Relaxed point defects in Cd4Al6O13 (Iba2)

Each is one defect in a periodic cell, named by the atoms that it adds and removes. Nearby atoms may have rearranged, and its site needn't be the most stable one. Unless it was free, the lattice is the bulk crystal's, which may come from another functional.

O in place of one Cd atom (Al24Cd15O53, charge -1, atomic moments summing to 0.9 μB), loosely relaxed in r2SCAN:
92
Lattice="0 0 -10.2198 -10.5243 0 0 -5.2622 9.0387 -2.555" pbc="T T T"
O -13.553 8.489 -12.377
O -9.682 8.203 -11.876
O -8.034 4.836 -11.527
O -5.503 8.481 -11.522
O -10.669 4.262 -11.153
O -5.422 4.969 -11.181
Al -14.463 8.366 -10.657
O -8.647 2.452 -10.645
Cd -1.629 2.701 -10.404
Al -9.128 4.181 -10.156
O -14.073 6.71 -10.151
Al -4.158 0.889 -10.065
Cd -6.449 3 -10.137
Al -3.935 4.701 -10.1
Cd -11.746 6.109 -10.082
Cd -6.816 6.289 -10.076
Al -9.406 8.138 -10.034
O -4.144 2.67 -9.885
O -2.345 0.657 -9.686
O -9.486 6.361 -9.683
O -7.571 8.384 -9.689
O -6.081 0.817 -9.418
O -11.356 8.299 -9.434
O -10.441 1.841 -8.954
O -7.732 4.428 -8.959
O -12.8 4.467 -8.982
O -10.322 3.302 -8.693
O -5.017 4.863 -8.618
Al -1.25 0.675 -7.997
Al -6.535 8.421 -7.972
Cd -14.049 6.219 -7.677
O -6.796 6.715 -7.651
Al -6.421 0.948 -7.615
Al -11.618 8.275 -7.62
Cd -4.03 2.932 -7.545
Al -11.871 3.919 -7.509
Al -6.546 4.68 -7.537
Cd -9.306 6.098 -7.481
O -13.501 8.498 -7.377
O -8.197 0.634 -7.343
O -6.297 2.685 -7.33
O -11.651 6.556 -7.343
O -1.816 2.191 -7.244
O -4.39 0.812 -6.796
O -9.653 8.326 -6.822
O -10.505 0.066 -6.526
O -2.805 4.454 -6.431
O -8.024 4.686 -6.388
O -5.352 8.856 -6.441
O -10.658 4.259 -6.23
O -5.44 4.882 -6.057
Al -9.052 0.796 -5.782
Al -14.329 8.387 -5.732
O -14.174 6.76 -5.162
Cd -6.442 2.97 -5.055
Al -9.219 4.206 -5.086
Cd -11.734 6.125 -5.128
Cd -6.848 6.305 -5.094
Al -4.021 0.928 -5.028
O -9.011 2.331 -5.013
Al -3.936 4.798 -5.005
Al -9.387 8.219 -5.003
Cd -12.047 2.833 -4.943
O -9.408 6.464 -4.804
O -4.091 2.669 -4.75
O -2.248 0.674 -4.596
O -7.594 8.457 -4.604
O -6.142 0.866 -4.262
O -11.375 8.272 -4.258
O -7.692 4.373 -3.889
O -12.917 4.706 -3.889
O -10.341 4.232 -3.586
O -5.016 4.878 -3.515
Al -1.295 0.641 -2.841
O -6.844 6.681 -2.783
Al -6.588 8.405 -2.829
O -1.528 2.364 -2.55
Cd -8.876 2.844 -2.628
Cd -9.262 6.145 -2.556
Cd -4.02 2.967 -2.499
Al -6.525 4.825 -2.454
Cd -3.679 6.269 -2.487
Al -11.67 8.171 -2.456
Al -6.374 0.929 -2.448
Al -11.781 4.435 -2.433
O -8.225 0.601 -2.222
O -6.36 2.689 -2.208
O -11.71 6.429 -2.188
O -4.429 0.847 -1.685
O -10.642 0.272 -1.284
O -2.816 4.417 -1.331
Al -9.114 0.789 -0.533

O in place of one Cd atom (Al24Cd15O53, charge -3, atomic moments summing to 0.9 μB), loosely relaxed in r2SCAN:
92
Lattice="0 0 -10.2198 -10.5243 0 0 -5.2622 9.0387 -2.555" pbc="T T T"
O -13.448 8.396 -12.33
O -9.697 8.361 -11.974
O -5.292 9.01 -11.688
O -10.685 4.16 -11.224
O -5.454 4.83 -11.249
Al -14.479 8.455 -10.632
O -8.968 2.235 -10.491
Cd -6.472 2.976 -10.303
Cd -6.979 6.213 -10.263
Al -4.065 0.947 -10.188
Cd -12.136 2.816 -10.214
O -14.3 6.767 -10.222
Al -9.365 8.318 -10.151
Al -9.2 3.998 -10.134
Al -3.98 4.78 -10.127
Cd -11.678 6.12 -10.103
O -4.08 2.673 -9.914
O -9.478 6.599 -9.89
O -7.545 8.441 -9.869
O -2.277 0.703 -9.779
O -11.503 8.467 -9.553
O -6.19 0.901 -9.464
O -7.758 4.241 -9.053
O -12.962 4.713 -8.99
O -10.408 4.223 -8.771
O -5.071 4.776 -8.681
O -6.907 6.578 -8.121
Al -1.27 0.678 -8.009
Al -6.598 8.298 -8.047
Al -11.927 8.29 -7.804
Al -6.685 1.058 -7.728
O -1.576 2.365 -7.715
Cd -9.313 6.165 -7.697
Cd -4.025 2.922 -7.57
Al -11.819 4.221 -7.598
Al -6.613 4.631 -7.634
Cd -3.822 6.244 -7.612
O -11.647 6.612 -7.433
O -13.678 8.518 -7.438
O -8.384 0.78 -7.324
O -6.296 2.708 -7.336
O -4.264 0.825 -6.724
O -9.298 8.279 -6.714
O -10.602 0.155 -6.507
O -8.016 4.919 -6.476
O -2.77 4.384 -6.436
O -5.741 8.008 -6.411
O -10.661 4.313 -6.181
O -5.382 4.893 -6.147
Al -14.596 8.488 -5.728
Al -9.234 0.991 -5.589
O -8.623 2.597 -5.282
O -14.067 6.789 -5.277
Cd -11.728 6.193 -5.159
Cd -6.781 6.366 -5.202
Al -9.114 4.397 -5.116
Al -4.013 0.858 -4.957
Cd -11.983 2.876 -5.025
Cd -6.393 2.976 -5.039
Al -3.909 4.899 -5.043
Al -9.296 8.168 -4.949
O -2.134 0.753 -4.732
O -4.15 2.609 -4.679
O -9.371 6.411 -4.696
O -7.539 8.5 -4.532
O -6.058 0.644 -4.302
O -11.242 8.203 -4.219
O -15.713 8.976 -4.048
O -7.597 4.555 -3.921
O -12.899 4.71 -3.901
O -10.091 1.128 -3.848
O -10.326 4.141 -3.617
O -4.996 5.044 -3.564
Al -1.179 0.638 -3.053
Al -6.551 8.462 -2.939
Cd -8.817 2.726 -2.727
Al -6.32 0.793 -2.496
O -1.651 2.312 -2.479
Cd -4.032 2.999 -2.493
Al -11.793 4.227 -2.474
Al -6.523 4.937 -2.514
Cd -9.325 6.073 -2.464
Cd -14.08 6.278 -2.485
O -6.826 6.799 -2.455
Al -11.561 8.193 -2.42
O -6.407 2.564 -2.338
O -8.101 0.458 -2.172
O -11.602 6.45 -2.134
O -4.421 0.857 -1.743
O -8.102 4.631 -1.362
O -2.808 4.454 -1.331
Al -9.04 0.559 -0.591

O in place of one Al atom (Al23Cd16O53, charge +1, atomic moments summing to 1.8 μB), loosely relaxed in r2SCAN:
92
Lattice="0 0 -10.2198 -10.5243 0 0 -5.2622 9.0387 -2.555" pbc="T T T"
O -13.461 8.245 -12.379
O -9.701 8.196 -11.927
O -5.273 8.932 -11.794
O -5.45 4.993 -11.163
O -10.828 4.073 -10.846
Al -14.477 8.377 -10.662
O -8.811 2.064 -10.168
Cd -1.906 2.699 -10.223
Cd -6.616 2.974 -10.17
O -14.136 6.742 -10.186
Al -4.238 0.849 -10.112
Al -3.971 4.867 -10.101
Cd -7.139 6.135 -10.15
Cd -11.77 6.248 -10.069
Al -9.36 8.251 -10.106
O -9.812 4.205 -9.96
O -4.196 2.606 -9.877
O -2.349 0.567 -9.809
O -7.518 8.399 -9.823
O -9.45 6.576 -9.713
O -6.125 0.755 -9.418
O -11.381 8.338 -9.353
O -12.892 4.642 -9.041
O -7.537 4.427 -8.836
O -10.259 4.192 -8.644
O -4.955 4.912 -8.572
Al -1.296 0.61 -8.149
Al -6.568 8.436 -8.13
O -1.479 2.317 -7.807
Cd -8.716 2.807 -7.773
Al -6.437 0.868 -7.618
Cd -4.115 2.934 -7.621
Al -11.93 4.229 -7.554
Cd -9.222 6.14 -7.57
Cd -14.125 6.279 -7.599
O -6.755 6.785 -7.622
Al -11.622 8.197 -7.562
Al -6.442 4.89 -7.514
O -11.664 6.424 -7.361
O -8.247 0.629 -7.321
O -6.379 2.569 -7.26
O -13.463 8.457 -7.294
O -4.322 0.842 -6.811
O -9.658 8.249 -6.825
O -10.506 0.001 -6.677
O -2.866 4.324 -6.469
O -8.068 4.677 -6.394
O -10.737 4.185 -6.155
O -5.478 4.839 -6.017
Al -9.182 0.67 -5.612
Al -14.436 8.424 -5.629
O -8.975 2.347 -5.246
O -14.233 6.734 -5.232
Cd -12.126 2.809 -5.081
Cd -11.756 6.138 -5.123
Cd -6.872 6.259 -5.06
Al -4.119 0.908 -4.997
Cd -6.503 2.906 -5.033
Al -9.267 4.203 -5
Al -3.972 4.719 -5.018
Al -9.394 8.146 -5.013
O -9.401 6.392 -4.751
O -2.271 0.677 -4.704
O -4.096 2.653 -4.724
O -7.569 8.445 -4.732
O -6.075 0.82 -4.238
O -11.364 8.189 -4.25
O -10.497 0.077 -4.119
O -15.779 9.029 -4.125
O -12.934 4.706 -3.961
O -7.708 4.366 -3.883
O -5.01 4.815 -3.514
O -10.307 4.103 -3.425
Al -1.305 0.669 -3.007
Al -6.59 8.409 -3.045
O -6.766 6.716 -2.746
O -1.56 2.348 -2.514
Cd -4.062 2.918 -2.458
Al -11.898 4.36 -2.549
Al -6.468 4.814 -2.473
Cd -9.251 6.111 -2.508
Cd -3.743 6.218 -2.496
Al -6.366 0.875 -2.42
Al -11.616 8.053 -2.44
O -8.197 0.595 -2.167
O -6.381 2.635 -2.175
Cd -8.905 2.828 -2.237
O -11.563 6.273 -2.144
O -4.448 0.782 -1.717
O -7.99 4.703 -1.484
O -2.823 4.406 -1.36
Al -9.143 0.476 -0.48

O in place of one Al atom (Al23Cd16O53, charge +3), loosely relaxed in r2SCAN:
92
Lattice="0 0 -10.2198 -10.5243 0 0 -5.2622 9.0387 -2.555" pbc="T T T"
O -13.455 8.264 -12.365
O -9.717 8.192 -11.938
O -5.265 8.952 -11.804
O -5.439 5.023 -11.187
O -10.849 4.156 -10.803
Al -14.474 8.386 -10.655
Cd -1.909 2.702 -10.252
O -8.817 2.092 -10.159
Cd -6.601 2.949 -10.169
O -14.153 6.739 -10.165
Al -4.233 0.855 -10.118
Al -3.957 4.862 -10.126
Cd -7.17 6.129 -10.123
Cd -11.81 6.261 -10.098
Al -9.377 8.249 -10.116
O -9.822 4.168 -9.951
O -4.184 2.629 -9.895
O -2.354 0.575 -9.809
O -7.541 8.418 -9.829
O -9.458 6.553 -9.717
O -6.105 0.781 -9.409
O -11.363 8.312 -9.355
O -12.92 4.644 -9.048
O -7.553 4.384 -8.822
O -10.243 4.202 -8.65
O -5.003 4.868 -8.615
Al -1.295 0.621 -8.153
Al -6.578 8.44 -8.144
O -1.463 2.349 -7.825
Cd -8.729 2.793 -7.728
O -6.766 6.756 -7.708
Al -6.404 0.884 -7.592
Cd -4.086 2.922 -7.636
Al -11.933 4.291 -7.553
Cd -9.241 6.146 -7.564
Cd -14.177 6.295 -7.609
Al -11.627 8.179 -7.557
Al -6.461 4.851 -7.504
O -11.684 6.387 -7.388
O -8.221 0.626 -7.304
O -6.38 2.614 -7.251
O -13.464 8.446 -7.28
O -4.374 0.854 -6.831
O -9.68 8.228 -6.839
O -10.51 0.015 -6.687
O -2.876 4.336 -6.488
O -8.051 4.695 -6.382
O -10.732 4.212 -6.159
O -5.454 4.908 -6.042
Al -9.185 0.665 -5.603
Al -14.442 8.43 -5.609
O -8.984 2.36 -5.271
O -14.216 6.736 -5.196
Cd -12.116 2.789 -5.13
Cd -11.774 6.155 -5.118
Cd -6.894 6.274 -5.053
Al -4.141 0.912 -5.002
Cd -6.514 2.892 -5.015
Al -9.284 4.22 -4.987
Al -3.961 4.71 -5.028
Al -9.412 8.147 -5.014
O -4.12 2.669 -4.759
O -9.401 6.379 -4.759
O -2.29 0.682 -4.708
O -7.584 8.444 -4.734
O -6.07 0.819 -4.244
O -11.357 8.191 -4.25
O -10.509 0.06 -4.126
O -5.261 9.035 -4.133
O -12.941 4.677 -3.976
O -7.716 4.353 -3.878
O -5.036 4.809 -3.532
O -10.301 4.096 -3.412
Al -1.313 0.668 -3.009
Al -6.594 8.414 -3.046
O -6.762 6.711 -2.759
Al -11.903 4.34 -2.573
Cd -3.726 6.241 -2.554
O -1.56 2.352 -2.493
Cd -4.05 2.905 -2.488
Al -6.491 4.811 -2.481
Cd -9.258 6.114 -2.509
Al -6.362 0.882 -2.421
Al -11.612 8.067 -2.436
O -8.198 0.615 -2.151
O -6.384 2.656 -2.175
Cd -8.871 2.842 -2.246
O -11.582 6.266 -2.167
O -4.459 0.795 -1.724
O -2.829 4.415 -1.376
O -7.976 4.735 -1.441
Al -9.163 0.482 -0.469

O in place of one Al atom (Al23Cd16O53, charge -1), loosely relaxed in r2SCAN:
92
Lattice="0 0 -10.2198 -10.5243 0 0 -5.2622 9.0387 -2.555" pbc="T T T"
O -13.387 8.503 -12.284
O -9.882 8.523 -11.899
O -15.76 9.022 -11.722
O -10.745 4.145 -11.174
O -5.474 4.737 -11.168
Al -14.434 8.326 -10.736
O -14.252 6.662 -10.411
Al -4.173 0.986 -10.31
Cd -11.755 6.09 -10.253
Cd -6.8 6.239 -10.28
Al -9.326 8.3 -10.202
O -8.98 2.31 -10.111
Cd -12.149 2.828 -10.101
Al -9.244 4.192 -10.129
Al -3.965 4.739 -10.106
O -9.537 6.588 -9.975
O -2.301 0.612 -9.859
Cd -6.497 3.015 -9.945
O -7.501 8.394 -9.896
O -4.061 2.671 -9.809
O -7.755 4.625 -9.062
O -11.697 8.162 -9.143
O -12.926 4.731 -8.995
O -5.046 5.008 -8.655
O -10.298 4.2 -8.613
Al -1.309 0.655 -8.164
Al -6.66 8.41 -8.178
O -1.519 2.315 -7.743
Cd -9.281 6.119 -7.735
O -6.824 6.782 -7.674
Cd -8.819 2.849 -7.582
Al -11.808 4.315 -7.551
Al -6.553 4.836 -7.575
Cd -4.211 2.826 -7.528
O -6.484 2.945 -7.52
Cd -3.633 6.201 -7.523
Al -11.653 8.148 -7.277
O -11.677 6.378 -7.233
O -8.291 0.447 -7.087
O -6.813 0.403 -7.122
O -13.488 8.397 -7.09
O -9.675 8.155 -6.828
O -4.326 0.69 -6.672
O -10.524 0.032 -6.578
O -2.871 4.288 -6.462
O -8.141 4.752 -6.448
O -5.438 4.922 -6.08
O -10.747 4.151 -6.043
Al -9.265 0.585 -5.377
Al -14.434 8.389 -5.432
O -8.935 2.287 -5.191
Cd -6.542 2.818 -5.219
Cd -1.627 2.749 -5.139
Al -9.226 4.354 -4.998
Al -3.985 4.687 -4.992
Cd -11.724 6.009 -4.964
Cd -6.828 6.169 -4.998
O -14.136 6.706 -5.049
Al -9.389 8.073 -5.037
Al -4.211 0.861 -4.914
O -4.174 2.646 -4.768
O -2.308 0.62 -4.668
O -9.339 6.342 -4.661
O -7.491 8.3 -4.704
O -11.251 8.144 -4.456
O -6.051 0.808 -4.154
O -10.474 0.056 -3.993
O -15.702 8.938 -4.006
O -7.644 4.329 -3.944
O -12.926 4.525 -3.877
O -10.291 4.109 -3.503
O -5.039 4.953 -3.503
Al -1.365 0.585 -3.013
Al -6.583 8.362 -3.001
Cd -8.822 2.761 -2.605
Al -11.593 8.255 -2.575
O -1.507 2.229 -2.529
Cd -4.061 3 -2.518
Al -11.786 4.071 -2.457
Al -6.535 4.604 -2.453
Cd -14.053 6.212 -2.543
O -6.894 6.729 -2.468
Cd -9.334 6.092 -2.404
O -6.36 2.727 -2.335
O -11.628 6.504 -2.269
Al -6.273 0.957 -2.22
O -8.185 0.651 -2.065
O -4.205 0.794 -1.918
O -8.142 4.576 -1.367
O -2.802 4.339 -1.335
Al -9.129 0.664 -0.414
O -6.092 0.982 -0.323

O in place of one Al atom (Al23Cd16O53, charge -3), loosely relaxed in r2SCAN:
92
Lattice="0 0 -10.2198 -10.5243 0 0 -5.2622 9.0387 -2.555" pbc="T T T"
O -13.38 8.511 -12.317
O -9.954 8.508 -11.856
O -5.335 8.86 -11.554
O -10.763 4.218 -11.158
O -5.474 4.778 -11.183
Al -14.315 8.386 -10.741
Al -4.161 0.937 -10.32
Cd -6.838 6.26 -10.262
O -14.28 6.713 -10.31
O -9.047 2.322 -10.178
Cd -12.097 2.773 -10.153
Cd -11.799 6.122 -10.226
Cd -6.528 3.023 -10.133
Al -9.252 4.318 -10.134
Al -3.964 4.726 -10.115
O -9.399 6.407 -10.118
O -3.965 2.668 -10.044
Al -9.642 8.244 -10.046
O -7.646 8.308 -9.855
O -2.342 0.545 -9.813
O -11.28 8.042 -9.267
O -7.733 4.549 -9.028
O -12.963 4.725 -8.985
O -10.314 4.223 -8.614
O -5.07 4.795 -8.638
O -6.075 2.029 -8.166
Al -6.942 8.438 -8.134
Al -1.372 0.608 -8.008
O -1.585 2.344 -7.878
Cd -4.027 2.741 -7.653
Cd -9.323 6.087 -7.74
O -6.762 6.782 -7.688
Cd -8.982 2.742 -7.605
Al -11.836 4.303 -7.558
Al -6.585 4.825 -7.555
Al -11.738 8.088 -7.574
Cd -3.729 6.132 -7.513
O -13.558 8.344 -7.257
O -6.746 2.917 -7.201
O -11.717 6.338 -7.188
O -8.597 0.596 -7.094
O -9.502 8.086 -6.834
O -4.157 0.751 -6.574
O -2.862 4.218 -6.437
O -8.138 4.761 -6.44
O -0.448 0.411 -6.34
O -10.72 4.073 -6.072
O -5.408 4.929 -6.104
Al -9.384 0.639 -5.468
Al -14.351 8.382 -5.53
Cd -12.075 2.684 -5.094
O -8.951 2.292 -4.976
Cd -6.585 2.711 -4.997
Al -9.211 4.355 -4.983
Al -3.996 4.559 -4.984
Cd -11.733 5.993 -4.967
Cd -6.78 6.175 -4.994
O -14.109 6.728 -5.042
Al -9.332 8.021 -5.048
Al -4.21 0.839 -4.829
O -4.248 2.637 -4.669
O -9.312 6.305 -4.646
O -7.444 8.263 -4.619
O -2.341 0.669 -4.451
O -11.199 8.085 -4.439
O -6.035 0.637 -4.178
O -10.42 0.124 -3.868
O -7.638 4.363 -3.93
O -12.935 4.472 -3.895
O -15.705 8.977 -3.892
O -10.316 4.182 -3.496
O -5.039 4.956 -3.519
Al -1.303 0.592 -2.866
Al -6.539 8.334 -2.859
Cd -8.897 2.745 -2.618
Cd -14.098 6.254 -2.578
Al -11.565 8.23 -2.583
Al -6.532 4.621 -2.468
O -1.47 2.263 -2.389
O -6.309 2.677 -2.428
Cd -4.002 2.988 -2.433
Al -11.793 4.195 -2.435
Cd -9.299 6.112 -2.365
O -6.897 6.666 -2.45
Al -6.221 0.88 -2.266
O -11.663 6.465 -2.304
O -8.136 0.615 -2.114
O -4.177 0.74 -1.959
O -8.105 4.475 -1.379
O -2.806 4.479 -1.359
Al -9.048 0.687 -0.492
O -6.074 0.949 -0.41

O in place of one Al atom (Al23Cd16O53, charge -5), loosely relaxed in r2SCAN:
92
Lattice="0 0 -10.2198 -10.5243 0 0 -5.2622 9.0387 -2.555" pbc="T T T"
O -13.499 8.446 -12.567
O -9.731 8.378 -12.137
O -10.753 4.154 -11.173
O -5.461 4.826 -11.172
O -11.773 8.296 -10.915
Al -13.526 8.379 -10.736
O -14.151 6.789 -10.403
Al -4.169 0.953 -10.315
Cd -6.796 6.37 -10.338
O -9.41 6.469 -10.334
Al -9.24 4.417 -10.16
Cd -11.757 6.017 -10.204
Al -10.095 8.2 -10.206
O -8.982 2.401 -10.065
Cd -1.664 2.832 -10.13
Al -3.967 4.922 -10.09
Cd -6.507 3.041 -9.985
O -2.35 0.697 -9.882
O -4.123 2.672 -9.848
O -7.325 8.37 -9.775
O -10.528 0.112 -9.196
O -7.725 4.717 -9.081
O -13.001 4.758 -8.931
O -11.007 7.628 -8.755
O -5.086 5.185 -8.674
O -10.315 4.436 -8.618
Al -6.7 8.504 -8.053
Al -1.166 0.696 -7.967
O -1.491 2.415 -7.891
Cd -9.227 6.243 -7.804
Cd -8.859 2.839 -7.685
Cd -4.168 2.703 -7.601
O -6.422 2.965 -7.583
Al -6.553 4.85 -7.581
Al -11.835 4.329 -7.511
O -6.84 6.85 -7.485
Cd -3.713 6.161 -7.321
Al -11.694 8.012 -7.225
O -13.556 8.419 -7.172
O -8.455 0.679 -7.108
O -11.945 6.267 -6.897
O -4.331 0.642 -6.73
O -9.621 8.115 -6.697
O -8.142 4.696 -6.492
O -2.904 4.095 -6.428
O -10.834 0.639 -6.294
O -10.687 4.05 -6.077
O -5.42 4.891 -6.077
Al -9.236 0.691 -5.507
Al -14.461 8.5 -5.463
Cd -6.614 2.734 -5.279
Cd -12.016 2.648 -5.113
O -8.856 2.323 -4.976
Al -9.194 4.365 -5.005
Al -4.03 4.387 -4.981
Cd -6.751 6.229 -4.995
O -14.261 6.845 -4.982
Al -9.381 8.071 -4.95
Al -4.286 0.761 -4.927
O -4.345 2.555 -4.773
Cd -11.743 5.966 -4.785
O -9.313 6.313 -4.667
O -7.521 8.313 -4.61
O -2.415 0.662 -4.524
O -11.24 8.145 -4.424
O -6.094 0.704 -4.134
O -7.594 4.382 -3.963
O -0.033 0.052 -3.941
O -13.003 4.368 -3.907
O -10.31 4.147 -3.521
O -5.017 4.836 -3.509
Al -1.383 0.619 -2.879
Al -6.553 8.472 -2.869
Cd -8.862 2.778 -2.613
Cd -3.711 6.287 -2.59
O -1.543 2.301 -2.469
Cd -3.99 2.97 -2.463
Al -11.808 4.244 -2.451
Al -6.505 4.558 -2.465
O -11.693 6.312 -2.486
O -6.741 6.763 -2.509
Al -11.584 8.194 -2.505
Cd -9.227 6.151 -2.423
O -6.309 2.71 -2.318
Al -6.29 0.931 -2.185
O -8.217 0.728 -2.083
O -4.23 0.821 -1.921
O -10.548 0.109 -1.462
O -8.088 4.514 -1.413
O -2.827 4.45 -1.312
Al -9.283 0.734 -0.321
O -6.109 0.971 -0.29

O in place of one Al atom (Al23Cd16O53, charge -2, atomic moments summing to 0.9 μB), loosely relaxed in r2SCAN:
92
Lattice="0 0 -10.2198 -10.5243 0 0 -5.2622 9.0387 -2.555" pbc="T T T"
O -13.403 8.487 -12.325
O -9.965 8.505 -11.854
O -5.363 8.81 -11.547
O -10.763 4.221 -11.156
O -5.478 4.847 -11.164
Al -14.328 8.393 -10.732
Al -4.16 0.925 -10.308
Cd -6.914 6.283 -10.268
O -9.063 2.312 -10.188
Cd -12.097 2.766 -10.157
Cd -6.506 3.042 -10.198
Cd -11.769 6.121 -10.207
O -14.247 6.73 -10.247
Al -9.248 4.303 -10.136
Al -3.962 4.764 -10.102
O -9.352 6.412 -10.106
O -4.014 2.654 -9.988
Al -9.628 8.26 -10.041
O -2.35 0.551 -9.804
O -7.668 8.35 -9.775
O -11.245 8.038 -9.255
O -7.699 4.473 -9.025
O -12.953 4.708 -8.986
O -10.312 4.264 -8.622
O -5.042 4.75 -8.594
O -6.187 1.896 -8.127
Al -6.861 8.429 -8.081
Al -1.364 0.597 -7.987
O -1.541 2.341 -7.87
Cd -3.957 2.784 -7.679
Cd -9.311 6.092 -7.718
O -6.743 6.749 -7.655
Cd -9.078 2.752 -7.589
Al -11.826 4.319 -7.554
Al -6.579 4.829 -7.568
Al -11.713 8.105 -7.564
Cd -3.689 6.154 -7.546
O -13.538 8.371 -7.273
O -6.654 2.789 -7.228
O -11.709 6.349 -7.185
O -8.57 0.646 -7.135
O -9.505 8.11 -6.865
O -4.226 0.843 -6.635
O -8.138 4.654 -6.487
O -0.389 0.362 -6.364
O -2.852 4.247 -6.431
O -10.717 4.056 -6.076
O -5.489 4.758 -6.069
Al -14.369 8.375 -5.56
Al -9.342 0.649 -5.491
O -14.195 6.689 -5.153
Cd -12.091 2.711 -5.063
Al -9.331 8.029 -5.071
O -8.933 2.295 -4.966
Al -9.206 4.348 -4.991
Al -4 4.584 -4.987
Cd -11.733 5.996 -4.975
Cd -6.765 6.177 -5.008
Al -4.201 0.865 -4.866
Cd -6.564 2.755 -4.923
O -4.217 2.654 -4.651
O -9.308 6.296 -4.723
O -7.452 8.264 -4.633
O -2.338 0.678 -4.479
O -11.199 8.082 -4.431
O -6.022 0.663 -4.175
O -10.454 0.088 -3.899
O -7.65 4.397 -3.921
O -12.945 4.521 -3.882
O -15.711 8.976 -3.899
O -10.321 4.203 -3.503
O -5.047 4.995 -3.516
Al -1.309 0.596 -2.869
Al -6.542 8.34 -2.851
Cd -8.915 2.753 -2.611
Cd -14.099 6.251 -2.552
Al -11.574 8.219 -2.575
Al -6.54 4.672 -2.461
O -6.939 6.674 -2.451
O -1.47 2.275 -2.41
O -6.301 2.696 -2.411
Cd -3.994 2.981 -2.434
Al -11.795 4.218 -2.43
Cd -9.302 6.11 -2.397
Al -6.223 0.881 -2.262
O -11.663 6.455 -2.291
O -8.142 0.602 -2.135
O -4.192 0.74 -1.936
O -8.106 4.476 -1.376
O -2.822 4.46 -1.34
Al -9.038 0.68 -0.515
O -6.11 0.951 -0.392

Cd in place of one O atom (Al24Cd17O51, charge +2), loosely relaxed in r2SCAN:
92
Lattice="0 0 -10.2198 -10.5243 0 0 -5.2622 9.0387 -2.555" pbc="T T T"
O -13.476 8.251 -12.354
O -9.751 8.235 -11.909
O -5.394 8.713 -11.739
O -8.126 4.723 -11.503
O -5.464 4.9 -11.185
O -10.687 4.153 -11.051
Al -14.51 8.365 -10.647
Cd -1.935 2.752 -10.3
O -14.223 6.716 -10.178
Al -4.211 0.846 -10.132
Cd -6.47 3.007 -10.098
Al -9.189 4.834 -10.053
Al -3.978 4.833 -10.095
Cd -11.839 6.164 -10.084
Cd -6.687 6.33 -10.119
Al -9.443 8.248 -10.09
O -2.361 0.55 -9.842
Cd -9.869 2.349 -9.794
O -4.183 2.591 -9.846
O -9.45 6.529 -9.767
O -7.609 8.423 -9.786
O -6.19 0.797 -9.426
O -11.382 8.301 -9.393
O -5.284 9.031 -9.216
O -7.675 4.466 -9.006
O -12.929 4.621 -8.985
O -10.178 4.232 -8.595
O -5.048 4.86 -8.626
Al -1.364 0.555 -8.169
Al -6.603 8.451 -8.1
O -11.843 2.28 -7.961
O -6.786 6.759 -7.722
Al -6.465 0.905 -7.611
Cd -4.089 2.96 -7.592
Al -11.765 4.205 -7.58
Cd -3.598 6.151 -7.574
Al -11.658 8.181 -7.576
Al -6.529 4.83 -7.544
Cd -9.274 6.185 -7.466
O -8.274 0.63 -7.298
O -6.463 2.649 -7.328
Cd -8.841 2.92 -7.344
O -11.641 6.417 -7.335
O -13.503 8.385 -7.317
O -4.416 0.877 -6.814
O -9.677 8.282 -6.829
O -2.762 4.228 -6.429
O -8.043 4.758 -6.377
O -10.682 4.143 -6.078
O -5.424 4.826 -6.084
Al -14.464 8.32 -5.683
Al -9.21 0.628 -5.588
O -14.173 6.656 -5.24
O -8.955 2.293 -5.115
Cd -11.796 6.096 -5.075
Al -4.148 0.933 -4.995
Cd -6.504 2.937 -5.031
Al -3.95 4.655 -4.995
Cd -6.76 6.208 -5.009
Al -9.421 8.143 -5.015
Cd -12.027 2.838 -4.936
Al -9.236 4.379 -4.937
O -9.445 6.379 -4.782
O -2.304 0.699 -4.694
O -4.166 2.671 -4.706
O -7.598 8.372 -4.717
O -6.131 0.814 -4.251
O -11.364 8.206 -4.235
O -0.025 0.002 -4.112
O -5.248 8.76 -4.139
O -12.931 4.652 -3.85
O -7.699 4.354 -3.849
O -10.315 4.159 -3.467
O -5.076 4.861 -3.518
Al -1.359 0.604 -3.002
Al -6.624 8.325 -3.008
O -6.924 6.659 -2.644
O -1.52 2.269 -2.477
Cd -8.891 2.81 -2.486
Cd -4.081 2.953 -2.474
Cd -9.263 6.146 -2.537
Cd -3.688 6.175 -2.513
Al -6.372 0.865 -2.431
Al -11.773 4.356 -2.384
Al -6.579 4.779 -2.426
Al -11.614 8.084 -2.418
O -8.229 0.539 -2.215
O -6.483 2.611 -2.106
O -11.599 6.328 -2.132
O -4.45 0.81 -1.74
O -2.86 4.4 -1.32
Al -9.112 0.291 -0.647
